Relaxed structures from a DFT study of CoCp2 adsorbed on bare AlN(10-10)

They can include metastable forms and reference structures, such as a clean host or a free molecule. Learned potentials proposed many of the starting structures, and made any amorphous part.

A slab (Al48C10CoH10N48, net moment 1 μB), relaxed in r2SCAN+rVV10 with the first 48 atoms held:
117
Lattice="10.556 0 0 -4.6852 8.7729 0 0 0 30" pbc="T T F"
N 8.3 0.931 5.001
N 0.482 2.393 5
N 3.22 3.856 5
N 5.958 5.318 5
N -1.861 6.78 5
N 0.877 8.242 5
Al 1.306 0.851 5.201
Al 4.044 2.313 5.201
Al 6.782 3.775 5.202
Al -1.037 5.237 5.201
Al 1.701 6.699 5.201
Al 4.439 8.161 5.201
Al 6.656 0.716 5.763
N 3.024 0.928 5.84
Al -1.162 2.178 5.763
N 5.762 2.39 5.841
Al 1.576 3.64 5.763
N -2.057 3.853 5.841
Al 4.313 5.102 5.763
N 0.681 5.315 5.84
Al -3.505 6.564 5.763
N 3.419 6.777 5.84
Al -0.767 8.026 5.763
N -4.399 8.239 5.84
N 6.92 0.221 7.64
N -0.898 1.683 7.64
N 1.84 3.146 7.64
N 4.577 4.608 7.64
N -3.241 6.07 7.64
N -0.503 7.532 7.64
Al -0.009 0.019 7.68
Al 2.728 1.482 7.68
Al 5.466 2.944 7.681
Al -2.352 4.406 7.681
Al 0.386 5.868 7.68
Al 3.123 7.33 7.68
Al 5.277 0.003 8.512
N 1.644 0.218 8.535
Al 8.015 1.465 8.512
N 4.381 1.681 8.535
Al 0.197 2.927 8.512
N 7.119 3.143 8.536
Al 2.934 4.389 8.512
N -0.699 4.605 8.535
Al 5.673 5.851 8.512
N 2.038 6.067 8.535
Al -2.146 7.314 8.512
N 4.777 7.529 8.535
Al 1.373 0.751 10.323
N 8.287 0.949 10.323
N 0.475 2.413 10.322
Al 6.827 3.651 10.332
Al -0.959 5.13 10.332
N 5.933 5.327 10.305
N -1.855 6.805 10.305
Al 4.484 8.05 10.322
Al 4.089 2.189 10.361
N 3.201 3.876 10.351
Al 1.779 6.593 10.36
N 0.87 8.27 10.351
N -2.067 3.871 11.141
Al -3.515 6.584 11.137
N -4.408 8.256 11.145
Al 6.657 0.757 11.221
Al -1.186 2.222 11.185
N 5.731 2.405 11.219
Al 1.54 3.662 11.222
Al 4.307 5.139 11.209
N 0.686 5.348 11.216
Al -0.795 8.052 11.209
N 2.982 0.942 11.271
N 3.43 6.819 11.268
Al 10.539 0.015 12.895
N -3.223 6.038 12.883
N -0.892 1.67 12.989
Al -2.332 4.367 12.955
N 6.971 0.214 13.091
Al 5.47 2.908 13.076
N 1.819 3.099 13.089
N 4.593 4.609 13.057
Al 0.415 5.845 13.072
N -0.512 7.522 13.058
Al 2.714 1.428 13.154
Al 3.181 7.313 13.152
Al 5.228 0.118 13.669
Al 2.868 4.496 13.667
Al 7.996 1.608 13.836
Al 0.091 3.02 13.842
N 7.118 3.16 13.767
N -0.71 4.613 13.758
Al 5.741 5.883 13.79
Al -2.205 7.267 13.794
N 1.561 0.103 13.916
N 4.377 1.654 13.891
N 2.064 6.058 13.888
N 4.913 7.532 13.916
H -1.563 5.712 15.339
Co -4.441 8.365 15.324
H 6.65 4.53 15.365
H 8.58 3.694 15.696
C 6.795 5.544 15.774
C -2.457 6.187 15.78
C -1.481 2.789 15.984
C -0.088 2.636 16.137
C 8.444 1.549 16.183
H 7.373 1.419 16.309
H 0.602 3.465 16.267
C 9.445 0.644 16.68
C 0.13 1.308 16.652
C 6.02 6.177 16.767
C -2.483 7.175 16.78
H 5.001 5.922 17.026
H -1.661 7.829 17.044
H 1.055 0.993 17.116
H 4.529 8.473 17.154
C -3.764 7.193 17.366
H -4.078 7.825 18.183

A slab (Al48C10CoH10N48, net moment 1 μB), relaxed in r2SCAN+rVV10 with the first 48 atoms held:
117
Lattice="10.556 0 0 -4.6852 8.7729 0 0 0 30" pbc="T T F"
N 8.3 0.931 5.001
N 0.482 2.393 5
N 3.22 3.856 5
N 5.958 5.318 5
N -1.861 6.78 5
N 0.877 8.242 5
Al 1.306 0.851 5.201
Al 4.044 2.313 5.201
Al 6.782 3.775 5.202
Al -1.037 5.237 5.201
Al 1.701 6.699 5.201
Al 4.439 8.161 5.201
Al 6.656 0.716 5.763
N 3.024 0.928 5.84
Al -1.162 2.178 5.763
N 5.762 2.39 5.841
Al 1.576 3.64 5.763
N -2.057 3.853 5.841
Al 4.313 5.102 5.763
N 0.681 5.315 5.84
Al -3.505 6.564 5.763
N 3.419 6.777 5.84
Al -0.767 8.026 5.763
N -4.399 8.239 5.84
N 6.92 0.221 7.64
N -0.898 1.683 7.64
N 1.84 3.146 7.64
N 4.577 4.608 7.64
N -3.241 6.07 7.64
N -0.503 7.532 7.64
Al -0.009 0.019 7.68
Al 2.728 1.482 7.68
Al 5.466 2.944 7.681
Al -2.352 4.406 7.681
Al 0.386 5.868 7.68
Al 3.123 7.33 7.68
Al 5.277 0.003 8.512
N 1.644 0.218 8.535
Al 8.015 1.465 8.512
N 4.381 1.681 8.535
Al 0.197 2.927 8.512
N 7.119 3.143 8.536
Al 2.934 4.389 8.512
N -0.699 4.605 8.535
Al 5.673 5.851 8.512
N 2.038 6.067 8.535
Al -2.146 7.314 8.512
N 4.777 7.529 8.535
Al 1.367 0.743 10.335
N 8.299 0.957 10.327
Al 4.1 2.196 10.35
N 0.473 2.411 10.316
Al 6.842 3.658 10.346
N 3.202 3.87 10.327
Al -0.973 5.12 10.343
N 5.946 5.337 10.321
Al 1.764 6.585 10.344
N -1.867 6.797 10.316
Al 4.501 8.05 10.342
N 0.867 8.265 10.325
Al 6.645 0.755 11.174
N 3 0.944 11.233
Al -1.165 2.227 11.2
N 5.743 2.413 11.224
Al 1.54 3.667 11.2
N 8.483 3.879 11.208
Al 4.292 5.135 11.17
N 0.671 5.342 11.208
Al -3.512 6.592 11.177
N 3.409 6.804 11.22
Al -0.788 8.052 11.183
N -4.4 8.264 11.213
Al 10.546 0.001 13.035
N 6.939 0.208 13.019
N -0.87 1.685 13.02
N 1.829 3.124 13.018
N 4.589 4.59 13.016
N 7.326 6.043 12.996
N -0.487 7.512 13.007
Al 2.744 1.466 13.081
Al 5.482 2.914 13.102
Al -2.323 4.367 13.075
Al 0.405 5.823 13.072
Al 3.139 7.302 13.095
Al 5.215 0.124 13.629
Al 2.861 4.505 13.63
Al 5.617 5.974 13.636
Al 7.97 1.595 13.656
Al -2.161 7.334 13.751
N 1.655 0.163 13.88
N 4.38 1.663 13.875
Al 0.144 3.03 13.906
N 7.128 3.132 13.863
N -0.703 4.618 13.851
N 2.047 6.053 13.862
N 4.796 7.525 13.854
H 10.123 0.34 15.39
H -1.274 6.125 15.441
H 1.757 2.275 15.462
C 0.732 2.302 15.841
Co -3.119 8.489 15.81
C -1.819 6.88 16.041
C -0.005 1.045 16.117
H -0.33 8.558 16.395
H 6.877 5.728 16.537
C -3.049 6.586 16.725
C -1.254 8.067 16.666
C 0.445 3.169 16.925
H 0.921 4.128 17.086
C 9.77 1.3 17.269
H 9.005 0.632 17.646
C -3.267 7.602 17.677
C -2.148 8.506 17.652
C -0.514 2.581 17.753
H 2.634 0.627 18.249
H 6.425 7.697 18.315
H -0.981 3.047 18.61

A slab (Al48C10CoH10N48, net moment 1 μB), relaxed in r2SCAN+rVV10 with the first 48 atoms held:
117
Lattice="10.556 0 0 -4.6852 8.7729 0 0 0 30" pbc="T T F"
N 8.3 0.931 5.001
N 0.482 2.393 5
N 3.22 3.856 5
N 5.958 5.318 5
N -1.861 6.78 5
N 0.877 8.242 5
Al 1.306 0.851 5.201
Al 4.044 2.313 5.201
Al 6.782 3.775 5.202
Al -1.037 5.237 5.201
Al 1.701 6.699 5.201
Al 4.439 8.161 5.201
Al 6.656 0.716 5.763
N 3.024 0.928 5.84
Al -1.162 2.178 5.763
N 5.762 2.39 5.841
Al 1.576 3.64 5.763
N -2.057 3.853 5.841
Al 4.313 5.102 5.763
N 0.681 5.315 5.84
Al -3.505 6.564 5.763
N 3.419 6.777 5.84
Al -0.767 8.026 5.763
N -4.399 8.239 5.84
N 6.92 0.221 7.64
N -0.898 1.683 7.64
N 1.84 3.146 7.64
N 4.577 4.608 7.64
N -3.241 6.07 7.64
N -0.503 7.532 7.64
Al -0.009 0.019 7.68
Al 2.728 1.482 7.68
Al 5.466 2.944 7.681
Al -2.352 4.406 7.681
Al 0.386 5.868 7.68
Al 3.123 7.33 7.68
Al 5.277 0.003 8.512
N 1.644 0.218 8.535
Al 8.015 1.465 8.512
N 4.381 1.681 8.535
Al 0.197 2.927 8.512
N 7.119 3.143 8.536
Al 2.934 4.389 8.512
N -0.699 4.605 8.535
Al 5.673 5.851 8.512
N 2.038 6.067 8.535
Al -2.146 7.314 8.512
N 4.777 7.529 8.535
Al 1.354 0.734 10.325
N 8.286 0.956 10.342
Al 4.111 2.208 10.328
N 0.466 2.406 10.314
N 3.21 3.877 10.326
Al -0.992 5.118 10.334
N 5.952 5.343 10.343
Al 1.776 6.595 10.331
N -1.875 6.795 10.314
N 0.877 8.264 10.309
Al 6.83 3.65 10.362
Al 4.515 8.058 10.359
Al 6.624 0.735 11.207
N 3.015 0.941 11.152
Al -1.17 2.218 11.207
Al 1.536 3.678 11.169
N 8.468 3.872 11.217
Al 4.295 5.137 11.189
N 0.671 5.34 11.151
Al -3.499 6.607 11.22
N 3.42 6.812 11.22
Al -0.773 8.046 11.17
N 5.721 2.401 11.269
N -4.39 8.277 11.262
Al 2.732 1.448 12.911
N -0.476 7.538 12.944
N -0.866 1.67 13.039
N 1.829 3.101 12.98
N 4.593 4.567 13.048
Al 0.393 5.842 12.973
Al 0.04 0.005 13.14
N 6.899 0.208 13.057
Al -2.342 4.384 13.082
N -3.217 6.086 13.07
Al 3.147 7.311 13.086
Al 5.456 2.883 13.154
Al 7.964 1.579 13.644
Al 2.855 4.467 13.642
Al 5.613 5.972 13.666
Al 5.212 0.036 13.848
Al 0.141 3.053 13.828
N -0.694 4.636 13.767
N 2.055 6.022 13.758
N 1.753 0.224 13.924
N 7.121 3.117 13.888
Al -2.067 7.338 13.885
N 4.794 7.525 13.89
N 4.266 1.622 13.959
H 0.853 6.443 15.238
Co 2.777 1.188 15.418
C 0.19 7.141 15.733
H -0.939 2.887 15.819
C 0.129 2.732 15.967
H 0.871 4.824 15.957
C -1.217 7.012 15.96
H -1.693 6.038 16.052
C 0.625 8.394 16.139
H 1.664 8.7 16.212
C 1.026 3.806 16.259
H 0.172 0.603 16.648
C 0.664 1.563 16.595
C -1.59 8.177 16.721
C 4.196 0.284 16.788
C 2.109 3.311 16.977
C 1.859 1.932 17.244
H 2.948 3.885 17.345
H -2.516 8.245 17.268
H 4.316 1.139 17.437
H 2.361 1.357 18.003

A slab (Al48C10CoH10N48, net moment 1 μB), relaxed in r2SCAN+rVV10 with the first 48 atoms held:
117
Lattice="10.556 0 0 -4.6852 8.7729 0 0 0 30" pbc="T T F"
N 8.3 0.931 5.001
N 0.482 2.393 5
N 3.22 3.856 5
N 5.958 5.318 5
N -1.861 6.78 5
N 0.877 8.242 5
Al 1.306 0.851 5.201
Al 4.044 2.313 5.201
Al 6.782 3.775 5.202
Al -1.037 5.237 5.201
Al 1.701 6.699 5.201
Al 4.439 8.161 5.201
Al 6.656 0.716 5.763
N 3.024 0.928 5.84
Al -1.162 2.178 5.763
N 5.762 2.39 5.841
Al 1.576 3.64 5.763
N -2.057 3.853 5.841
Al 4.313 5.102 5.763
N 0.681 5.315 5.84
Al -3.505 6.564 5.763
N 3.419 6.777 5.84
Al -0.767 8.026 5.763
N -4.399 8.239 5.84
N 6.92 0.221 7.64
N -0.898 1.683 7.64
N 1.84 3.146 7.64
N 4.577 4.608 7.64
N -3.241 6.07 7.64
N -0.503 7.532 7.64
Al -0.009 0.019 7.68
Al 2.728 1.482 7.68
Al 5.466 2.944 7.681
Al -2.352 4.406 7.681
Al 0.386 5.868 7.68
Al 3.123 7.33 7.68
Al 5.277 0.003 8.512
N 1.644 0.218 8.535
Al 8.015 1.465 8.512
N 4.381 1.681 8.535
Al 0.197 2.927 8.512
N 7.119 3.143 8.536
Al 2.934 4.389 8.512
N -0.699 4.605 8.535
Al 5.673 5.851 8.512
N 2.038 6.067 8.535
Al -2.146 7.314 8.512
N 4.777 7.529 8.535
Al 1.373 0.731 10.343
N 8.286 0.946 10.319
Al 4.106 2.199 10.345
N 0.478 2.413 10.318
Al 6.841 3.664 10.345
N 3.22 3.881 10.327
Al -0.977 5.126 10.345
N 5.952 5.338 10.324
Al 1.761 6.583 10.345
N -1.875 6.796 10.324
Al 4.501 8.04 10.343
N 0.856 8.256 10.327
Al 6.629 0.749 11.166
N 3.017 0.951 11.216
Al -1.182 2.216 11.157
N 5.747 2.418 11.223
Al 1.563 3.681 11.166
N -2.07 3.878 11.215
Al 4.312 5.143 11.196
N 0.666 5.342 11.223
Al -3.522 6.594 11.204
N 3.403 6.795 11.215
Al -0.8 8.05 11.194
N -4.41 8.26 11.201
N 6.918 0.188 12.997
N -0.883 1.657 12.979
N 1.867 3.128 12.998
N 4.61 4.603 13.048
N -3.233 6.051 13.031
N -0.516 7.502 13.047
Al 2.747 1.446 13.083
Al 5.487 2.916 13.101
Al -2.336 4.375 13.086
Al 0.398 5.835 13.101
Al 3.142 7.295 13.081
Al -4.676 8.757 13.054
Al 5.206 0.118 13.638
Al 7.964 1.556 13.614
Al 0.149 3.023 13.614
Al 2.88 4.513 13.638
N 1.636 0.227 13.843
Al 5.63 5.981 13.781
Al -2.23 7.419 13.769
N 4.772 7.544 13.839
N 4.39 1.665 13.874
N 7.147 3.097 13.854
N -0.678 4.559 13.855
N 2.048 6.051 13.873
C 6.11 5.809 16.139
H -4.281 8.047 16.149
C -2.369 6.875 16.163
C 6.765 7.091 16.225
H 6.976 3.749 16.313
C 7.13 4.815 16.301
H -1.2 4.972 16.319
C -2.156 5.466 16.306
H 5.046 5.656 16.283
H -1.622 7.649 16.297
Co 7.279 6.081 17.909
C -3.763 7.255 19.528
H -4.166 8.253 19.453
H 6.677 3.923 19.636
C 6.93 4.973 19.631
C -2.289 5.513 19.639
H 4.947 5.981 19.555
C 6.023 6.05 19.601
C -2.379 6.921 19.632
H -1.555 7.616 19.611
H -1.379 4.933 19.655

A slab (Al48C10CoH10N48, net moment 1 μB), relaxed in r2SCAN+rVV10 with the first 48 atoms held:
117
Lattice="10.556 0 0 -4.6852 8.7729 0 0 0 30" pbc="T T F"
N 8.3 0.931 5.001
N 0.482 2.393 5
N 3.22 3.856 5
N 5.958 5.318 5
N -1.861 6.78 5
N 0.877 8.242 5
Al 1.306 0.851 5.201
Al 4.044 2.313 5.201
Al 6.782 3.775 5.202
Al -1.037 5.237 5.201
Al 1.701 6.699 5.201
Al 4.439 8.161 5.201
Al 6.656 0.716 5.763
N 3.024 0.928 5.84
Al -1.162 2.178 5.763
N 5.762 2.39 5.841
Al 1.576 3.64 5.763
N -2.057 3.853 5.841
Al 4.313 5.102 5.763
N 0.681 5.315 5.84
Al -3.505 6.564 5.763
N 3.419 6.777 5.84
Al -0.767 8.026 5.763
N -4.399 8.239 5.84
N 6.92 0.221 7.64
N -0.898 1.683 7.64
N 1.84 3.146 7.64
N 4.577 4.608 7.64
N -3.241 6.07 7.64
N -0.503 7.532 7.64
Al -0.009 0.019 7.68
Al 2.728 1.482 7.68
Al 5.466 2.944 7.681
Al -2.352 4.406 7.681
Al 0.386 5.868 7.68
Al 3.123 7.33 7.68
Al 5.277 0.003 8.512
N 1.644 0.218 8.535
Al 8.015 1.465 8.512
N 4.381 1.681 8.535
Al 0.197 2.927 8.512
N 7.119 3.143 8.536
Al 2.934 4.389 8.512
N -0.699 4.605 8.535
Al 5.673 5.851 8.512
N 2.038 6.067 8.535
Al -2.146 7.314 8.512
N 4.777 7.529 8.535
Al 1.362 0.745 10.335
N 8.299 0.953 10.327
Al 4.1 2.194 10.35
N 0.472 2.412 10.314
Al 6.84 3.661 10.338
N 3.2 3.868 10.327
Al -0.978 5.126 10.33
N 5.948 5.343 10.326
Al 1.763 6.587 10.338
N -1.871 6.798 10.312
Al 4.505 8.048 10.349
N 0.86 8.264 10.327
Al 6.644 0.751 11.18
N 2.989 0.944 11.237
Al -1.16 2.213 11.204
N 5.748 2.414 11.212
Al 1.544 3.657 11.205
N -2.063 3.877 11.203
Al 4.29 5.131 11.179
N 0.663 5.333 11.204
Al -3.509 6.605 11.193
N 3.405 6.801 11.212
Al -0.8 8.052 11.195
N -4.394 8.276 11.236
N 6.945 0.202 13.024
N -0.864 1.677 13.021
N 1.824 3.113 13.022
Al 8.166 4.376 13.014
N 4.578 4.575 13.023
Al 0.431 5.882 13.014
N -3.233 6.067 12.995
N -0.508 7.522 12.999
Al 2.762 1.476 13.067
Al 5.487 2.907 13.088
Al 3.14 7.291 13.088
Al 5.846 8.76 13.066
Al 5.22 0.104 13.644
Al 5.619 5.955 13.643
Al 7.98 1.586 13.668
Al 2.853 4.485 13.669
N 4.399 1.651 13.836
N 7.136 3.129 13.843
N -0.705 4.614 13.77
N 2.04 6.044 13.844
N 4.789 7.497 13.836
N 1.655 0.194 13.988
Al 0.175 2.964 13.966
Al -2.116 7.251 13.952
H -0.855 4.894 14.744
C 1.488 0.502 15.402
H 0.257 2.796 15.537
C -1.797 6.615 15.781
H 3.356 1.643 15.892
H 5.362 8.37 15.881
C 0.34 0.173 16.215
C 2.401 1.264 16.221
H 6.848 5.523 16.322
H 0.179 7.55 16.367
C -2.794 6.009 16.645
C -0.748 7.076 16.668
Co -2.572 8.071 16.918
C 0.612 0.608 17.526
C 1.883 1.275 17.531
C -2.45 6.254 17.988
C -1.176 6.924 18.003
H -0.031 0.471 18.382
H 2.355 1.725 18.391
H -3.023 5.977 18.859
H -0.639 7.231 18.888

A slab (Al48C10CoH10N48, net moment 1 μB), relaxed in r2SCAN+rVV10 with the first 48 atoms held:
117
Lattice="10.556 0 0 -4.6852 8.7729 0 0 0 30" pbc="T T F"
N 8.3 0.931 5.001
N 0.482 2.393 5
N 3.22 3.856 5
N 5.958 5.318 5
N -1.861 6.78 5
N 0.877 8.242 5
Al 1.306 0.851 5.201
Al 4.044 2.313 5.201
Al 6.782 3.775 5.202
Al -1.037 5.237 5.201
Al 1.701 6.699 5.201
Al 4.439 8.161 5.201
Al 6.656 0.716 5.763
N 3.024 0.928 5.84
Al -1.162 2.178 5.763
N 5.762 2.39 5.841
Al 1.576 3.64 5.763
N -2.057 3.853 5.841
Al 4.313 5.102 5.763
N 0.681 5.315 5.84
Al -3.505 6.564 5.763
N 3.419 6.777 5.84
Al -0.767 8.026 5.763
N -4.399 8.239 5.84
N 6.92 0.221 7.64
N -0.898 1.683 7.64
N 1.84 3.146 7.64
N 4.577 4.608 7.64
N -3.241 6.07 7.64
N -0.503 7.532 7.64
Al -0.009 0.019 7.68
Al 2.728 1.482 7.68
Al 5.466 2.944 7.681
Al -2.352 4.406 7.681
Al 0.386 5.868 7.68
Al 3.123 7.33 7.68
Al 5.277 0.003 8.512
N 1.644 0.218 8.535
Al 8.015 1.465 8.512
N 4.381 1.681 8.535
Al 0.197 2.927 8.512
N 7.119 3.143 8.536
Al 2.934 4.389 8.512
N -0.699 4.605 8.535
Al 5.673 5.851 8.512
N 2.038 6.067 8.535
Al -2.146 7.314 8.512
N 4.777 7.529 8.535
Al 1.374 0.742 10.336
N 8.277 0.949 10.311
N 0.476 2.411 10.309
Al 6.838 3.663 10.33
N 3.204 3.877 10.344
Al -0.969 5.133 10.325
N 5.942 5.333 10.309
Al 1.759 6.588 10.344
N -1.861 6.803 10.312
Al 4.487 8.057 10.325
Al 4.106 2.195 10.358
N 0.861 8.266 10.356
Al 6.654 0.758 11.221
N 3.008 0.958 11.232
Al 9.382 2.195 11.181
N 5.76 2.428 11.245
Al 1.544 3.643 11.22
N -2.057 3.87 11.178
Al 4.308 5.136 11.194
N 0.667 5.332 11.226
Al -3.52 6.608 11.161
N 3.412 6.808 11.234
Al -0.811 8.053 11.236
N 6.13 8.258 11.176
N 9.654 1.66 12.938
Al -2.356 4.414 12.941
N 7.316 6.063 12.914
Al 0.052 0.026 12.978
N 4.585 4.601 13.044
Al 0.435 5.876 13.044
N 6.95 0.235 13.076
Al 2.73 1.421 13.118
Al 5.46 2.916 13.091
N 1.817 3.107 13.066
Al 3.093 7.306 13.053
N -0.52 7.498 13.085
Al 5.21 0.116 13.679
Al 2.86 4.483 13.659
N 1.631 0.169 13.842
N -0.67 4.559 13.785
Al 5.733 5.836 13.803
N 4.805 7.488 13.835
Al 8.035 1.576 13.896
N 4.391 1.67 13.881
Al 0.146 2.863 13.916
N 7.129 3.216 13.867
N 2.055 6.047 13.878
Al -2.245 7.323 13.954
H -0.869 4.837 14.746
H 4.662 7.862 14.775
H 0.326 1.2 15.347
C 8.791 1.829 15.709
Co 7.482 3.886 15.676
C -2.593 6.23 15.681
H 5.725 6.572 15.749
C -0.287 2.029 15.766
C 6.54 5.864 15.919
C -1.903 5.542 16.685
H -0.827 5.512 16.808
C 8.324 2.066 17.016
C 6.441 5.049 17.105
C 0.027 2.296 17.155
H 7.305 1.901 17.352
H 1.031 2.403 17.548
H 5.527 4.72 17.577
C 7.744 4.84 17.56
C -1.122 2.313 17.896
H 8.023 4.291 18.442
H -1.188 2.483 18.963
